Relaxed structures from a DFT study of these cases:
- tetraisopropoxohafnium adsorbed on a full inhibitor layer of (dimethylamino)trimethylsilane (bound by SiMe3(NMe2) → SiC5H14N* + ½ H2; 2.0 per nm²) on bare W(110)
- the reaction Hf(OiPr)4 → C12H27HfO4* + H* (by C-H scission; Hf(OiPr)4 = tetraisopropoxohafnium) at a full inhibitor layer of (dimethylamino)trimethylsilane (bound by SiMe3(NMe2) → SiC5H14N* + ½ H2; 2.0 per nm²) on bare W(110)
- the reaction [C5H14NSi]* + Hf(OiPr)4 → OiPr* + [C5H14NSi]Hf(OiPr)3* (Hf(OiPr)4 = tetraisopropoxohafnium) at a full inhibitor layer of (dimethylamino)trimethylsilane (bound by SiMe3(NMe2) → SiC5H14N* + ½ H2; 2.0 per nm²) on bare W(110)
- the reaction Hf(OiPr)4 → Hf(OiPr)3* + OiPr* (Hf(OiPr)4 = tetraisopropoxohafnium) at a full inhibitor layer of (dimethylamino)trimethylsilane (bound by SiMe3(NMe2) → SiC5H14N* + ½ H2; 2.0 per nm²) on bare W(110)
- tetraisopropoxohafnium adsorbed on a full inhibitor layer of (dimethylamino)trimethylsilane (bound by SiMe3(NMe2) → SiC5H14N* + ½ H2; 2.0 per nm²), less one molecule per cell, on bare W(110)

They can include metastable forms and reference structures, such as a clean host or a free molecule. Learned potentials proposed many of the starting structures, and made any amorphous part.

A slab (C27H70HfN3O4Si3W84), relaxed in r2SCAN+rVV10 with the first 42 atoms held:
192
Lattice="12.9382 0 0 -5.9863 11.47 0 0 0 32.5" pbc="T T F"
W 3.862 0.273 6
W 11.586 0.819 6
W 6.373 1.365 6
W 1.159 1.912 6
W 8.883 2.458 6
W 3.669 3.004 6
W -1.545 3.55 6
W 6.179 4.096 6
W 0.965 4.643 6
W 8.69 5.189 6
W 3.476 5.735 6
W -1.738 6.281 6
W 5.986 6.827 6
W 0.772 7.374 6
W 8.497 7.92 6
W 3.283 8.466 6
W -1.931 9.012 6
W 5.793 9.558 6
W 0.579 10.104 6
W -4.635 10.651 6
W 3.09 11.197 6
W 0 0 8.235
W 7.724 0.546 8.235
W 2.51 1.092 8.235
W 10.235 1.639 8.235
W 5.021 2.185 8.235
W -0.193 2.731 8.235
W 7.531 3.277 8.235
W 2.317 3.823 8.235
W 10.042 4.37 8.235
W 4.828 4.916 8.235
W -0.386 5.462 8.235
W 7.338 6.008 8.235
W 2.124 6.554 8.235
W -3.09 7.101 8.235
W 4.635 7.647 8.235
W -0.579 8.193 8.235
W 7.145 8.739 8.235
W 1.931 9.285 8.235
W -3.283 9.832 8.235
W 4.441 10.378 8.235
W -0.772 10.924 8.235
W 5.8 9.549 10.435
W 3.866 0.271 10.479
W 11.588 0.821 10.468
W 6.373 1.382 10.462
W 1.166 1.915 10.474
W 8.889 2.464 10.486
W 3.659 2.982 10.49
W -1.533 3.574 10.472
W 6.184 4.105 10.476
W 0.96 4.636 10.479
W 8.689 5.183 10.489
W 3.467 5.727 10.462
W -1.752 6.271 10.476
W 5.981 6.822 10.459
W 0.766 7.367 10.496
W 8.489 7.908 10.468
W 3.277 8.473 10.475
W -1.935 9.01 10.458
W 0.59 10.111 10.488
W -4.623 10.671 10.483
W 3.075 11.191 10.476
W 10.288 1.656 12.614
W 5.097 2.174 12.619
W -0.186 2.692 12.635
W 2.355 3.829 12.64
W 4.795 4.895 12.621
W 2.126 6.549 12.614
W -3.118 7.121 12.639
W 4.582 7.67 12.586
W -0.582 8.219 12.593
W 7.116 8.76 12.588
W -3.284 9.794 12.602
W 4.428 10.345 12.615
W -0.73 10.932 12.579
W 6.955 11.436 12.613
W 7.784 0.536 12.678
W 7.564 3.267 12.68
W 9.989 4.382 12.733
W 7.265 6.064 12.697
W 2.539 1.073 12.827
W 1.869 9.254 12.828
W -0.37 5.444 12.853
H -2.122 5.765 13.715
C 9.491 0.282 14.299
C 1.421 2.657 14.407
H 4.344 10.923 14.459
H 0.348 3.014 14.566
H 10.062 1.171 14.715
H 7.851 3.464 14.746
C 8.85 4.022 14.698
H 1.991 3.567 14.767
H 4.998 0.647 15.028
H 4.857 5.485 14.956
H -2.244 9.941 14.983
H 6.719 11.04 15.039
N 2.911 0.41 15.123
C -0.029 5.517 15.089
N 6.88 6.115 15.07
H -2.827 7.429 15.09
H 7.178 8.224 15.091
H -4.02 10.001 15.095
H 0 6.607 15.21
H 5.493 7.695 15.174
N 1.794 9.495 15.247
H 9.467 3.32 15.272
H 6.016 4.185 15.361
H 0.969 5.177 15.393
H -0.095 8.542 15.416
H -0.15 10.307 15.417
H 4.131 2.102 15.495
C 5.782 5.236 15.519
H 2.044 7.413 15.459
C 6.507 7.469 15.517
C -3.092 10.455 15.461
C 4.155 1.015 15.624
H -1.35 3.007 15.571
H 3.539 8.339 15.584
Si 1.509 1.323 15.706
H 6.755 1.376 15.743
Si 8.457 5.534 15.736
Si 2.543 11.086 15.748
H -2.021 5.351 15.785
C 0.41 9.446 15.772
C 0.02 0.222 15.891
C -3.427 7.08 15.946
C 2.487 8.33 15.857
H 12.076 0.825 16.111
C -1.032 5.061 16.136
H -4.085 7.903 16.224
C 7.37 0.876 16.49
C -1.088 3.586 16.46
H -3.021 10.288 16.545
H 5.559 5.413 16.579
H 6.529 7.55 16.616
H 4.319 0.776 16.683
H -0.124 3.253 16.843
H -2.728 6.939 16.774
H 4.572 10.054 16.838
H 7.143 11.031 16.75
H 8.02 1.634 16.942
H 3.086 5.789 16.919
H 2.37 8.328 16.945
H 0.409 9.433 16.873
C 3.747 10.703 17.141
H 11.098 3.403 17.232
H 6.741 0.467 17.284
O -0.806 5.756 17.365
H 10.165 0.173 17.497
C 1.934 1.799 17.479
C 8.172 4.995 17.522
H 2.74 2.526 17.568
H 7.523 4.121 17.614
H 2.117 4.618 17.816
C 3.011 5.244 17.863
H 2.262 0.88 17.981
H 1.074 2.17 18.037
H 3.884 4.592 17.961
H 9.144 4.738 17.959
H 3.242 10.233 17.99
H 7.754 5.801 18.134
H 4.181 7.719 18.148
H -1.408 10.577 18.28
H -3.461 9.028 18.411
O 1.704 6.937 18.946
C 2.914 6.209 19.033
Hf -0.203 6.536 19
C 4.097 7.162 19.084
H 5.027 6.609 19.24
H -1.008 2.81 19.395
O -1.143 8.176 19.381
C -1.34 10.553 19.371
C -3.367 9.055 19.5
H -0.289 10.649 19.649
H -1.889 11.407 19.776
H 3.978 7.877 19.9
H -3.751 8.114 19.896
C -1.907 9.239 19.886
H -3.981 9.872 19.885
H 2.898 5.627 19.968
H 10.495 3.561 20.111
C -1.486 3.087 20.338
O -0.419 5.235 20.391
H 1.274 3.186 20.452
H 11.262 2.178 20.911
H -1.829 9.226 20.984
C -0.589 4.039 21.111
C 0.774 3.426 21.395
H 0.675 2.507 21.977
H 1.4 4.124 21.95
H -1.072 4.292 22.065

A slab (C27H70HfN3O4Si3W84), relaxed in r2SCAN+rVV10 with the first 42 atoms held:
192
Lattice="12.9382 0 0 -5.9863 11.47 0 0 0 32.5" pbc="T T F"
W 3.862 0.273 6
W 11.586 0.819 6
W 6.373 1.365 6
W 1.159 1.912 6
W 8.883 2.458 6
W 3.669 3.004 6
W -1.545 3.55 6
W 6.179 4.096 6
W 0.965 4.643 6
W 8.69 5.189 6
W 3.476 5.735 6
W -1.738 6.281 6
W 5.986 6.827 6
W 0.772 7.374 6
W 8.497 7.92 6
W 3.283 8.466 6
W -1.931 9.012 6
W 5.793 9.558 6
W 0.579 10.104 6
W -4.635 10.651 6
W 3.09 11.197 6
W 0 0 8.235
W 7.724 0.546 8.235
W 2.51 1.092 8.235
W 10.235 1.639 8.235
W 5.021 2.185 8.235
W -0.193 2.731 8.235
W 7.531 3.277 8.235
W 2.317 3.823 8.235
W 10.042 4.37 8.235
W 4.828 4.916 8.235
W -0.386 5.462 8.235
W 7.338 6.008 8.235
W 2.124 6.554 8.235
W -3.09 7.101 8.235
W 4.635 7.647 8.235
W -0.579 8.193 8.235
W 7.145 8.739 8.235
W 1.931 9.285 8.235
W -3.283 9.832 8.235
W 4.441 10.378 8.235
W -0.772 10.924 8.235
W 5.797 9.543 10.435
W 3.866 0.267 10.483
W 11.589 0.818 10.462
W 6.369 1.381 10.464
W 1.169 1.908 10.469
W 8.886 2.466 10.481
W 3.663 2.979 10.482
W -1.538 3.568 10.46
W 6.185 4.11 10.473
W 0.961 4.644 10.48
W 8.686 5.181 10.487
W 3.47 5.735 10.464
W -1.758 6.27 10.469
W 5.979 6.824 10.465
W 0.772 7.377 10.508
W 8.487 7.904 10.47
W 3.27 8.465 10.495
W -1.931 9.013 10.465
W 0.589 10.111 10.493
W -4.621 10.664 10.48
W 3.074 11.193 10.475
W 10.304 1.663 12.595
W 5.086 2.172 12.61
W -0.177 2.683 12.637
W 2.379 3.811 12.584
W 4.799 4.907 12.624
W -3.099 7.099 12.632
W 4.567 7.671 12.599
W -0.596 8.25 12.61
W 7.118 8.751 12.592
W -3.284 9.786 12.612
W 4.436 10.353 12.619
W -0.743 10.943 12.61
W 6.953 11.431 12.595
W 7.78 0.537 12.675
W 7.568 3.267 12.67
W 10.002 4.381 12.745
W -0.365 5.451 12.737
W 7.279 6.056 12.704
W 2.077 6.585 12.699
W 2.517 1.048 12.844
W 1.883 9.272 12.846
H -2.063 5.722 13.766
C 9.507 0.35 14.28
C 1.467 2.63 14.327
H 0.398 3.031 14.522
H 4.308 10.951 14.474
H 2.109 3.514 14.632
H 10.136 1.219 14.661
H 7.883 3.306 14.719
C 8.868 3.898 14.701
C 0.736 5.765 14.71
H 1.456 6.641 14.72
H 4.845 5.552 14.85
H 1.359 4.933 15.03
N 6.905 6.027 15.072
H -2.739 9.719 15.114
H 4.855 0.067 15.156
H 5.65 7.711 15.187
H 7.38 8.09 15.188
N 2.777 0.297 15.269
H 9.499 3.187 15.253
H 5.905 4.152 15.255
H -3.036 7.336 15.293
N 2.008 9.585 15.332
H -4.473 10.079 15.313
C 5.73 5.211 15.44
H 6.556 11.446 15.44
H 6.544 1.335 15.54
H 4.338 1.696 15.547
H -0.038 10.057 15.539
H -1.527 4.381 15.559
C 6.626 7.391 15.562
H 0.33 8.34 15.61
H 3.967 8.851 15.625
C -3.471 10.369 15.624
C 4.121 0.641 15.729
H -0.856 6.81 15.745
H 2.721 7.608 15.651
Si 2.526 11.274 15.749
Si 1.577 1.488 15.781
Si 8.408 5.33 15.799
C -0.136 6.01 15.944
C 0.673 9.325 15.909
C 2.955 8.625 15.957
C -0.036 0.671 16.208
C -3.432 6.797 16.162
C 7.184 0.967 16.339
H 12.132 1.439 16.333
C -0.863 4.733 16.348
H -0.12 3.958 16.549
H 5.458 5.362 16.493
H 6.611 7.428 16.661
H -3.355 10.203 16.705
H 4.246 0.419 16.799
H 7.72 1.822 16.762
H -2.591 6.499 16.785
H 8.922 7.51 16.751
H 0.707 9.355 17.009
H 6.585 0.528 17.141
H 3.05 3.037 17.079
O 0.67 6.408 17.053
H 2.9 8.678 17.051
H 4.571 10.607 17.097
H 0.055 0.128 17.154
C 3.664 11.192 17.25
C 2.203 2.385 17.307
H -1.432 4.884 17.27
H 9.952 0.744 17.499
H 7.208 3.912 17.517
C 7.975 4.689 17.522
H 1.422 3.008 17.749
H 8.876 4.254 17.969
H 4.772 7.264 17.973
H -1.485 9.378 18.003
H 2.527 1.676 18.076
H 3.142 10.789 18.124
H 7.639 5.49 18.188
H 4.298 4.794 18.434
H -0.795 3.015 18.878
H -2.697 8.479 18.926
Hf 0.836 6.364 18.971
C 4.896 7.419 19.047
C -1.958 9.28 18.984
H -2.473 10.215 19.219
H 0.63 10.212 19.183
H 5.951 7.287 19.301
H 4.606 8.445 19.278
C 4.402 4.989 19.505
O 2.679 6.65 19.458
O 0.208 4.647 19.558
O -0.279 7.745 19.714
C -0.598 3.529 19.832
H -2.419 4.687 19.755
H 5.435 4.783 19.795
C 4.023 6.432 19.802
H 3.743 4.304 20.041
C -0.904 8.961 20.033
C 0.137 10.064 20.148
H 1.103 2.291 20.302
C -1.922 3.982 20.425
H -0.323 11.008 20.448
H 10.35 3.132 20.589
C 0.151 2.578 20.751
H -0.434 1.675 20.935
H 4.131 6.613 20.881
H 0.897 9.796 20.883
H -1.398 8.838 21.007
H -1.751 4.483 21.381
H 0.353 3.065 21.707

A slab (C15H42N3Si3W84), relaxed in r2SCAN+rVV10 with the first 42 atoms held:
147
Lattice="12.9382 0 0 -5.9863 11.47 0 0 0 25" pbc="T T F"
W 3.862 0.273 6
W 11.586 0.819 6
W 6.373 1.365 6
W 1.159 1.912 6
W 8.883 2.458 6
W 3.669 3.004 6
W -1.545 3.55 6
W 6.179 4.096 6
W 0.965 4.643 6
W 8.69 5.189 6
W 3.476 5.735 6
W -1.738 6.281 6
W 5.986 6.827 6
W 0.772 7.374 6
W 8.497 7.92 6
W 3.283 8.466 6
W -1.931 9.012 6
W 5.793 9.558 6
W 0.579 10.104 6
W -4.635 10.651 6
W 3.09 11.197 6
W 0 0 8.235
W 7.724 0.546 8.235
W 2.51 1.092 8.235
W 10.235 1.639 8.235
W 5.021 2.185 8.235
W -0.193 2.731 8.235
W 7.531 3.277 8.235
W 2.317 3.823 8.235
W 10.042 4.37 8.235
W 4.828 4.916 8.235
W -0.386 5.462 8.235
W 7.338 6.008 8.235
W 2.124 6.554 8.235
W -3.09 7.101 8.235
W 4.635 7.647 8.235
W -0.579 8.193 8.235
W 7.145 8.739 8.235
W 1.931 9.285 8.235
W -3.283 9.832 8.235
W 4.441 10.378 8.235
W -0.772 10.924 8.235
W 5.804 9.544 10.441
W 3.868 0.273 10.476
W 11.589 0.822 10.471
W 6.371 1.378 10.464
W 1.169 1.923 10.483
W 8.885 2.46 10.487
W 3.666 2.989 10.482
W -1.545 3.548 10.461
W 6.182 4.11 10.477
W 0.962 4.64 10.473
W 8.682 5.181 10.489
W 3.47 5.717 10.47
W -1.747 6.265 10.474
W 5.978 6.824 10.472
W 0.778 7.389 10.472
W 8.486 7.903 10.472
W 3.281 8.469 10.478
W -1.934 9.018 10.461
W 0.586 10.112 10.487
W -4.626 10.669 10.47
W 3.077 11.186 10.474
W 0.023 0.019 12.604
W 10.282 1.647 12.616
W 5.065 2.178 12.61
W 4.783 4.903 12.614
W -0.432 5.498 12.592
W 2.104 6.557 12.612
W -3.118 7.086 12.621
W 4.588 7.657 12.604
W -0.597 8.198 12.616
W 7.127 8.767 12.597
W -3.274 9.809 12.605
W 4.439 10.343 12.616
W -0.732 10.917 12.606
W 7.777 0.509 12.677
W -0.207 2.719 12.668
W 7.557 3.259 12.668
W 2.277 3.823 12.706
W 9.986 4.385 12.729
W 7.303 6.059 12.744
W 2.526 1.049 12.761
W 1.88 9.24 12.812
C 9.476 0.253 14.303
H 4.342 10.909 14.467
C 1.016 3.417 14.596
H -0.128 3.492 14.594
H 10.04 1.122 14.749
H 7.889 3.309 14.718
C 8.927 3.788 14.654
H 1.23 4.414 15.014
H 4.721 0.711 15.142
N 7.191 6.107 15.145
N 2.638 0.943 15.161
H 9.521 3.034 15.187
H 5.091 5.855 15.157
H -2.727 7.234 15.205
N 1.845 9.375 15.219
H 4.187 2.392 15.303
H 6.211 7.972 15.308
H 7.98 8.071 15.3
H -2.769 10.383 15.25
H 6.005 4.356 15.4
H 2.222 7.31 15.427
H 0.065 8.25 15.41
H -0.179 10.004 15.386
H -4.516 10.652 15.392
H 12.434 0.436 15.497
H 3.672 8.319 15.471
C 3.981 1.362 15.614
C 5.976 5.419 15.645
H 6.629 1.191 15.651
C 7.13 7.493 15.666
C -3.541 11.039 15.681
Si 2.503 11.009 15.719
Si 1.378 2.077 15.811
Si 8.682 5.264 15.752
C 2.635 8.254 15.797
C 0.47 9.209 15.753
C -2.871 6.493 16.002
H -1.924 5.949 16.08
C -0.136 1.09 16.294
C 7.233 0.721 16.424
H -0.939 1.801 16.519
H 4.08 1.284 16.705
H 5.872 5.545 16.731
H 7.124 7.501 16.766
H 4.563 10.087 16.841
H -3.437 11.016 16.776
H 7.811 1.508 16.92
H -3.034 7.036 16.94
H 2.585 8.262 16.893
H 0.477 9.214 16.854
C 3.712 10.708 17.127
H 6.584 0.265 17.175
H 0.037 0.485 17.189
H 2.868 3.527 17.214
H 10.093 0.207 17.444
C 2.029 2.851 17.395
H 7.554 3.867 17.525
C 8.322 4.643 17.497
H 1.222 3.443 17.838
H 9.242 4.211 17.904
H 3.232 10.251 17.997
H 2.338 2.114 18.141
H 8.02 5.445 18.178

A slab (C27H70HfN3O4Si3W84), relaxed in r2SCAN+rVV10 with the first 42 atoms held:
192
Lattice="12.9382 0 0 -5.9863 11.47 0 0 0 32.5" pbc="T T F"
W 3.862 0.273 6
W 11.586 0.819 6
W 6.373 1.365 6
W 1.159 1.912 6
W 8.883 2.458 6
W 3.669 3.004 6
W -1.545 3.55 6
W 6.179 4.096 6
W 0.965 4.643 6
W 8.69 5.189 6
W 3.476 5.735 6
W -1.738 6.281 6
W 5.986 6.827 6
W 0.772 7.374 6
W 8.497 7.92 6
W 3.283 8.466 6
W -1.931 9.012 6
W 5.793 9.558 6
W 0.579 10.104 6
W -4.635 10.651 6
W 3.09 11.197 6
W 0 0 8.235
W 7.724 0.546 8.235
W 2.51 1.092 8.235
W 10.235 1.639 8.235
W 5.021 2.185 8.235
W -0.193 2.731 8.235
W 7.531 3.277 8.235
W 2.317 3.823 8.235
W 10.042 4.37 8.235
W 4.828 4.916 8.235
W -0.386 5.462 8.235
W 7.338 6.008 8.235
W 2.124 6.554 8.235
W -3.09 7.101 8.235
W 4.635 7.647 8.235
W -0.579 8.193 8.235
W 7.145 8.739 8.235
W 1.931 9.285 8.235
W -3.283 9.832 8.235
W 4.441 10.378 8.235
W -0.772 10.924 8.235
W 3.867 0.271 10.475
W 11.597 0.818 10.479
W 6.371 1.374 10.463
W 1.162 1.9 10.492
W 8.881 2.467 10.481
W 3.66 2.99 10.47
W -1.53 3.558 10.454
W 6.184 4.115 10.474
W 0.976 4.661 10.502
W 8.684 5.19 10.487
W 3.474 5.733 10.463
W -1.752 6.263 10.476
W 5.979 6.831 10.468
W 0.766 7.366 10.462
W 8.485 7.908 10.474
W 3.265 8.44 10.48
W -1.935 9.009 10.46
W 5.805 9.567 10.468
W 0.582 10.11 10.471
W -4.622 10.661 10.475
W 3.083 11.195 10.46
W 10.245 1.676 12.545
W 5.088 2.168 12.598
W 2.33 3.792 12.602
W 4.8 4.903 12.598
W -0.435 5.437 12.621
W -3.114 7.098 12.624
W 4.598 7.665 12.579
W -0.593 8.176 12.59
W 7.124 8.787 12.625
W 1.891 9.227 12.613
W -3.296 9.813 12.595
W -0.715 10.9 12.61
W 0.009 0.035 12.73
W 7.778 0.502 12.709
W -0.168 2.726 12.691
W 7.559 3.264 12.658
W 9.991 4.393 12.746
W 7.291 6.062 12.718
W 4.402 10.365 12.653
W 2.589 1.073 12.755
W 2.106 6.536 12.964
C 9.417 0.403 14.374
H 10.094 1.31 14.554
H 4.206 11.017 14.56
C -0.139 1.262 14.655
H -0.189 2.401 14.734
H 7.944 3.305 14.715
C 8.942 3.863 14.691
O 2.004 6.443 14.887
H 4.969 5.555 15.004
H 11.857 0.958 15.129
N 7.028 6.011 15.107
H 0.907 9.57 15.142
N 2.829 0.932 15.229
H 4.521 2.189 15.214
H 9.589 3.154 15.221
H -0.46 5.418 15.246
H -2.683 7.18 15.21
H 7.557 8.042 15.221
H -1.354 11.317 15.19
H 6.018 4.144 15.295
H 5.816 7.727 15.28
H 3.396 8.818 15.319
H -2.794 10.298 15.296
H 6.409 1.177 15.43
H 1.785 4.483 15.398
H 3.008 3.03 15.508
C 5.873 5.198 15.535
C 6.794 7.372 15.62
C -2.352 11.234 15.639
C 3.556 2.117 15.729
Si 8.567 5.325 15.762
C 1.622 5.481 15.843
H -4.888 9.818 15.775
Si 1.147 0.817 15.893
Si 8.626 0.366 16.059
C 0.143 5.612 16.144
C -3.128 6.681 16.079
C 1.039 9.515 16.236
C 7.012 1.233 16.339
C 3.451 9.162 16.362
H 7.198 2.288 16.548
H -0.089 6.624 16.485
H 1.018 8.465 16.529
H 4.417 9.642 16.525
C -5.144 10.557 16.532
H 5.693 5.315 16.613
H -2.306 6.23 16.642
H -3.582 7.444 16.72
H 6.827 7.396 16.721
H 0.21 10.053 16.702
N 2.343 10.119 16.652
H 6.724 10.447 16.738
H -2.241 11.201 16.739
H 3.743 2.042 16.812
H 3.528 5.655 16.841
H -0.169 4.897 16.912
H 10.196 1.984 17.034
H 3.371 8.277 17.008
H 1.135 2.988 17.148
C 2.469 5.626 17.098
H 6.456 0.815 17.182
H 10.8 0.365 17.338
C 9.892 0.972 17.322
C 1.03 1.934 17.406
C 8.208 4.765 17.545
H -4.592 10.339 17.451
H 7.4 4.038 17.633
H 2.209 6.54 17.639
H 0.037 1.804 17.85
H 2.299 4.785 17.777
H 9.114 4.305 17.955
H -1.147 8.16 18.085
H 1.77 1.696 18.176
H 7.961 5.616 18.19
H 9.515 1.05 18.349
H 6.158 8.771 18.411
Hf 2.266 10.03 18.847
H 0.099 6.104 18.977
H 5.016 1.292 19.085
H 7.356 2.109 19.138
C -1.19 8.542 19.107
H -1.196 9.635 19.073
H 5.244 7.56 19.33
O 1.203 8.523 19.345
H 6.362 11.137 19.28
C 5.905 8.425 19.415
O 7.337 0.104 19.456
H -2.131 8.209 19.551
O 4.017 9.882 19.57
C 7.009 1.407 19.907
C -0.008 8.037 19.917
H 6.828 8.108 19.906
C 5.501 1.519 20.036
C 0.046 6.523 19.983
C 5.24 9.544 20.197
H 5.217 2.531 20.331
C 6.115 10.781 20.282
H -0.848 6.133 20.474
H 0.923 6.195 20.543
H 11.589 0.111 20.819
H 5.134 0.818 20.79
H 7.048 10.555 20.803
H -0.072 8.441 20.936
H 8.815 1.579 21.073
C 7.737 1.692 21.206
H 5.003 9.191 21.209
H 7.537 2.711 21.54
H 7.408 0.999 21.984

A slab (C27H70HfN3O4Si3W84), relaxed in r2SCAN+rVV10 with the first 42 atoms held:
192
Lattice="12.9382 0 0 -5.9863 11.47 0 0 0 32.5" pbc="T T F"
W 3.862 0.273 6
W 11.586 0.819 6
W 6.373 1.365 6
W 1.159 1.912 6
W 8.883 2.458 6
W 3.669 3.004 6
W -1.545 3.55 6
W 6.179 4.096 6
W 0.965 4.643 6
W 8.69 5.189 6
W 3.476 5.735 6
W -1.738 6.281 6
W 5.986 6.827 6
W 0.772 7.374 6
W 8.497 7.92 6
W 3.283 8.466 6
W -1.931 9.012 6
W 5.793 9.558 6
W 0.579 10.104 6
W -4.635 10.651 6
W 3.09 11.197 6
W 0 0 8.235
W 7.724 0.546 8.235
W 2.51 1.092 8.235
W 10.235 1.639 8.235
W 5.021 2.185 8.235
W -0.193 2.731 8.235
W 7.531 3.277 8.235
W 2.317 3.823 8.235
W 10.042 4.37 8.235
W 4.828 4.916 8.235
W -0.386 5.462 8.235
W 7.338 6.008 8.235
W 2.124 6.554 8.235
W -3.09 7.101 8.235
W 4.635 7.647 8.235
W -0.579 8.193 8.235
W 7.145 8.739 8.235
W 1.931 9.285 8.235
W -3.283 9.832 8.235
W 4.441 10.378 8.235
W -0.772 10.924 8.235
W 3.867 0.273 10.47
W 11.595 0.813 10.477
W 6.373 1.377 10.463
W 1.158 1.894 10.478
W 8.882 2.47 10.481
W 3.665 2.989 10.467
W -1.53 3.566 10.46
W 6.188 4.113 10.469
W 0.959 4.642 10.493
W 8.685 5.193 10.487
W 3.476 5.735 10.465
W -1.753 6.261 10.482
W 5.979 6.832 10.471
W 0.766 7.354 10.487
W 8.482 7.906 10.474
W 3.276 8.454 10.476
W -1.933 9.006 10.46
W 5.803 9.563 10.47
W 0.583 10.111 10.467
W -4.625 10.658 10.471
W 3.084 11.198 10.465
W 10.246 1.675 12.541
W 5.103 2.17 12.602
W 2.351 3.764 12.579
W 4.791 4.904 12.602
W -3.119 7.106 12.63
W 4.56 7.669 12.607
W -0.608 8.218 12.586
W 7.108 8.783 12.623
W 1.891 9.237 12.633
W -3.309 9.816 12.584
W -0.716 10.912 12.612
W 0.008 0.036 12.722
W 7.778 0.5 12.717
W 2.588 1.065 12.742
W -0.157 2.728 12.684
W 7.565 3.269 12.66
W 10.017 4.406 12.735
W -0.409 5.406 12.724
W 7.277 6.057 12.714
W 2.083 6.559 12.737
W 4.404 10.362 12.666
C 9.422 0.419 14.374
O 0.797 6.068 14.402
H 10.092 1.333 14.548
H 4.22 11.04 14.56
C -0.121 1.281 14.662
H -0.101 2.42 14.728
H 7.992 3.338 14.719
C 8.988 3.898 14.679
H -3.379 7.634 15.013
H 11.866 1.027 15.148
H 1.359 4.228 15.097
H 5.001 5.363 15.067
N 7.018 5.972 15.141
H -1.335 11.338 15.129
N 2.839 0.934 15.186
H 4.513 2.218 15.18
H 9.636 3.199 15.221
H 6.146 4.038 15.343
H 5.69 7.587 15.338
H 7.391 8.043 15.264
H 1.379 8.849 15.285
H -2.758 10.305 15.259
H 3.714 8.919 15.373
H 2.984 3.036 15.468
C 1.083 5.217 15.514
H 6.295 0.965 15.637
C 5.934 5.078 15.586
H 3.056 6.048 15.634
H -4.842 9.789 15.609
C -2.325 11.248 15.593
C 3.545 2.13 15.691
H -0.983 4.662 15.743
Si 8.627 5.392 15.715
H -2.141 6.609 15.724
C 6.695 7.308 15.665
C -3.189 6.886 15.802
Si 1.169 0.769 15.87
Si 8.653 0.371 16.068
H 0.412 10.077 16.13
C 1.239 9.379 16.239
C 2.247 5.765 16.313
C 7.014 1.156 16.432
C -0.166 5.054 16.358
C 3.673 9.236 16.428
C -5.097 10.475 16.415
H 7.154 2.237 16.487
H 6.776 10.335 16.623
H 5.757 5.184 16.668
H 4.583 9.784 16.674
N 2.477 10.102 16.654
H -2.203 11.224 16.689
H 3.729 2.057 16.774
H -0.465 6.022 16.771
H 6.74 7.332 16.769
H -3.346 7.406 16.757
H 1.943 6.639 16.894
H 10.177 2.075 16.967
H 2.618 5.006 17.009
H 3.62 8.324 17.043
H 0.963 8.61 16.986
H 0.009 4.367 17.188
C 9.872 1.083 17.314
H -4.529 10.211 17.312
H 10.784 0.491 17.432
H 6.622 0.818 17.397
H 1.395 2.811 17.352
C 1.127 1.762 17.478
C 8.457 4.864 17.528
H 7.832 3.98 17.674
H 0.114 1.726 17.893
H 9.457 4.623 17.906
H -1.467 9.512 18.092
H 1.805 1.33 18.222
H 8.063 5.667 18.159
H 9.419 1.216 18.301
H 4.559 0.545 18.678
Hf 2.285 9.711 18.811
H 3.303 6.123 18.982
H 6.318 10.547 18.99
H 0.875 5.613 19.092
O 2.245 7.844 19.191
C -1.413 9.288 19.16
H -0.896 8.334 19.289
O 0.653 10.493 19.415
H -2.433 9.18 19.536
C 4.627 0.278 19.735
C 2.673 6.609 19.739
O 3.776 10.463 19.704
C -0.682 10.4 19.895
C 1.459 5.739 20.004
H 3.615 0.247 20.145
C 6.141 10.463 20.063
H 10.804 0.676 20.154
H 5.191 1.056 20.251
H 6.155 9.405 20.336
H 1.764 4.752 20.357
C 4.809 11.086 20.441
H 6.959 10.967 20.582
H 0.825 6.201 20.765
H 4.354 7.503 20.755
C 3.499 6.865 20.986
H -0.625 10.152 20.963
H 3.87 5.926 21.402
H 2.889 7.362 21.745
C 4.508 10.97 21.924
H 4.49 9.919 22.221
H 3.537 11.413 22.153
H 11.257 0.014 22.512
